Relaxed surfaces of La2Zn2O5 (Pnma)

Miller indices refer to the conventional cell with roughly a = 5.7 Å, b = 15.9 Å, c = 5.7 Å. A slab's termination, or an adsorbate's site, needn't be the most stable one. Unless it was free, the lattice is the bulk crystal's, which may come from another functional.

A (010) slab (16 La, 40 O and 16 Zn atoms), relaxed in r2SCAN with the first 36 atoms held:
72
Lattice="5.5449 0 0 0 11.3643 0 0 0 31.5083" pbc="T T F"
Zn 5.301 0.292 12.063
O 3.333 0.696 12.063
O 0.56 2.145 12.063
Zn 2.529 2.549 12.063
Zn 5.301 5.974 12.063
O 3.333 6.378 12.063
O 0.56 7.827 12.063
Zn 2.529 8.232 12.063
O 2.968 3.302 13.785
O 0.196 5.221 13.785
O 2.968 8.984 13.785
O 0.196 10.903 13.785
La 5.385 2.908 14.232
La 2.613 5.615 14.232
La 5.385 8.59 14.232
La 2.613 11.297 14.232
O 3.961 1.206 15.754
O 1.189 1.635 15.754
O 3.961 6.888 15.754
O 1.189 7.318 15.754
Zn 0 0 16.03
Zn 2.772 2.841 16.03
Zn 0 5.682 16.03
Zn 2.772 8.523 16.03
O 4.356 4.047 16.306
O 1.584 4.476 16.306
O 4.356 9.729 16.306
O 1.584 10.159 16.306
La 2.932 0.067 17.829
La 0.159 2.774 17.829
La 2.932 5.749 17.829
La 0.159 8.456 17.829
O 5.349 0.461 18.276
O 2.577 2.38 18.276
O 5.349 6.143 18.276
O 2.577 8.062 18.276
Zn 0.24 0.163 8.125
Zn 3.012 2.678 8.125
O 4.087 4.293 8.164
Zn 5.21 5.838 8.186
Zn 2.437 8.367 8.186
O 1.314 9.912 8.164
O 4.156 1.092 8.397
O 1.383 1.749 8.397
O 1.202 6.888 8.52
O 3.974 7.318 8.52
La 5.439 2.857 9.887
La 2.661 5.562 9.89
La 5.433 8.644 9.89
La 2.666 11.348 9.887
O 2.926 3.215 10.321
O 0.153 10.99 10.321
O 0.234 5.118 10.391
O 3.007 9.087 10.391
Zn 3.09 3.086 20.006
O 5.02 3.539 19.981
O 2.14 4.919 20.028
Zn 0.163 5.419 20.019
Zn 2.936 8.786 20.019
O 4.912 9.286 20.028
O 2.247 10.666 19.981
Zn 0.318 11.119 20.006
O 5.499 0.588 21.692
O 2.726 2.253 21.692
O 5.073 6.177 21.661
O 2.301 8.028 21.661
La 0.496 2.88 22.068
La 2.745 5.783 22.126
La 5.517 8.423 22.126
La 3.269 11.325 22.068
O 1.474 4.433 23.253
O 4.247 9.773 23.253

A (132) slab (40 La, 100 O and 40 Zn atoms), relaxed in r2SCAN with the first 65 atoms held:
180
Lattice="12.4608 0 0 2.3438 17.5882 0 0 0 26.9289" pbc="T T F"
O 2.823 13.075 11.484
O 12.156 13.086 11.461
La 12.449 15.477 11.487
La 10.993 6.62 11.619
O 5.319 6.084 11.704
O 7.838 0.02 11.84
O 2.975 8.151 11.947
La 7.514 10.474 11.898
Zn 10.22 12.854 11.946
O 6.143 14.801 11.865
La 6.058 1.617 12.029
O 9.558 8.727 12.022
Zn 8.614 3.965 12.147
O 8.662 5.893 12.104
O 9.485 14.61 12.265
Zn 4.935 8.249 12.383
Zn 6.107 17.043 12.383
O 0.385 1.888 12.5
Zn 13.717 12.533 12.618
O 12.773 7.771 12.743
O 13.669 10.605 12.661
La 3.812 14.881 12.736
Zn 12.111 3.643 12.819
O 6.894 8.347 12.818
O 3.727 1.696 12.9
La 2.356 6.024 12.867
O 14.493 16.478 12.925
La 11.338 9.877 13.146
O 4.55 10.413 13.061
La 9.882 1.02 13.278
O 7.046 3.422 13.281
O 10.175 3.411 13.304
O 7.91 16.898 13.326
Zn 8.698 7.704 13.523
Zn 9.87 16.498 13.523
O 7.221 11.996 13.742
O 11.829 16.097 13.721
O 10.349 11.985 13.765
La 7.514 14.387 13.769
La 6.058 5.53 13.9
O 12.845 4.994 13.985
O 13.669 13.711 14.146
O 5.247 16.518 14.121
O 10.501 7.061 14.228
La 2.579 9.383 14.179
Zn 5.285 11.764 14.227
La 1.123 0.527 14.311
O 4.623 7.636 14.304
Zn 3.679 2.874 14.428
O 3.727 4.803 14.385
O 4.55 13.52 14.546
Zn 12.461 7.158 14.664
Zn 13.633 15.952 14.664
O 7.911 0.797 14.781
O 8.734 9.514 14.942
Zn 8.782 11.443 14.9
O 7.838 6.68 15.024
La 11.338 13.79 15.017
Zn 7.176 2.553 15.1
La 9.882 4.933 15.148
O 1.959 7.256 15.099
O 11.253 0.606 15.181
O 9.558 15.387 15.206
O 12.076 9.323 15.343
La 6.403 8.787 15.428
O 13.43 9.781 7.621
Zn 2.658 10.5 7.833
O 2.993 17.518 8.02
Zn 1.414 1.641 8.054
O 4.295 9.705 8.141
O 10.054 3.982 8.195
La 12.039 8.174 8.17
O 10.84 12.854 8.256
La 13.261 17.016 8.256
O 9.587 1.207 8.395
O 3.198 1.243 8.531
La 7.84 3.067 8.503
O 10.521 10.069 8.488
La 8.784 11.87 8.705
Zn 9.476 5.644 8.75
Zn 11.558 14.4 8.795
O 4.851 6.075 8.938
O 7.641 5.274 9.046
O 6.797 1.014 9.06
Zn 4.97 1.309 9.116
O 0.86 3.064 9.093
O 1.171 6.732 9.093
Zn 5.95 9.948 9.061
O 2.212 11.84 9.125
O 13.469 14.835 9.186
La 5.001 16.521 9.175
La 3.503 7.61 9.273
O 7.745 14.022 9.267
O 10.139 7.227 9.421
O 7.794 9.631 9.445
La 12.326 11.39 9.421
O 4.374 14.403 9.416
O 10.994 16.025 9.547
Zn 2.586 13.694 9.557
Zn 1.06 4.95 9.737
La 11.041 2.739 9.799
Zn 8.497 0.527 10.001
Zn 9.688 9.156 10.008
Zn 6.056 13.624 10.217
O 5.967 11.669 10.316
O 4.937 2.901 10.383
Zn 4.611 4.804 10.357
O 12.224 9.21 10.365
La 7.076 6.984 10.496
O 5.257 8.805 10.504
La 8.656 15.777 10.465
O 10.889 0.181 10.567
O 6.945 17.444 10.558
O 8.714 2.673 10.672
O 9.447 11.522 10.82
O 2.631 4.657 10.931
La 2.598 2.305 10.959
O 11.954 4.59 11.002
La 3.802 11.033 10.976
O 4.25 17.321 11.175
Zn 1.249 8.848 11.439
Zn 0.088 0.165 11.468
O 2.132 2.331 15.545
O 5.262 2.352 15.508
O 2.975 15.805 15.475
La 7.148 17.562 15.484
Zn 3.679 6.493 15.791
Zn 4.875 15.236 15.761
O 5.365 10.748 15.936
O 2.183 10.715 15.992
O 6.858 15.076 15.952
O 7.843 3.973 16.179
O 8.763 12.687 16.339
La 1.068 4.383 16.384
O 5.56 6.255 16.409
O 12.01 6.492 16.445
O 12.636 15.644 16.397
La 2.376 13.074 16.502
O 11.195 3.684 16.685
La 10.348 8.437 16.663
Zn 12.762 10.563 16.764
O 12.374 12.495 16.758
La 10.856 17.089 16.776
Zn 11.236 1.726 16.88
Zn 8.656 14.691 16.851
O 5.257 17.238 16.872
Zn 7.565 6.109 16.987
Zn 3.71 10.244 17.222
Zn 2.288 1.433 17.431
La 5.029 3.885 17.411
O 3.091 5.383 17.358
La 5.935 12.573 17.493
O 9.447 5.845 17.581
O 3.679 8.397 17.616
O 8.29 17.077 17.586
O 0.425 1.071 17.7
O 9.522 1.329 17.74
O 7.097 8.202 17.722
O 4.56 14.703 17.723
La 2.533 16.343 17.657
La 1.342 7.452 17.841
Zn 12.3 14.255 17.945
O 10.45 14.567 17.909
Zn 11.228 5.46 18.025
O 12.414 9.109 17.995
O 3.811 11.961 17.963
O 9.658 10.122 18.064
La 8.622 3.425 18.308
Zn 5.496 1.106 18.423
O 3.844 2.024 18.368
Zn 7.835 9.754 18.41
O 14.087 14.398 18.403
La 9.431 12.379 18.498
O 7.603 14.161 18.538
La 6.312 15.92 18.513
O 6.712 2.457 18.601
O 6.586 5.273 18.645
O 12.96 5.387 18.626
La 5.287 7.117 18.609
O 7.259 11.416 18.95
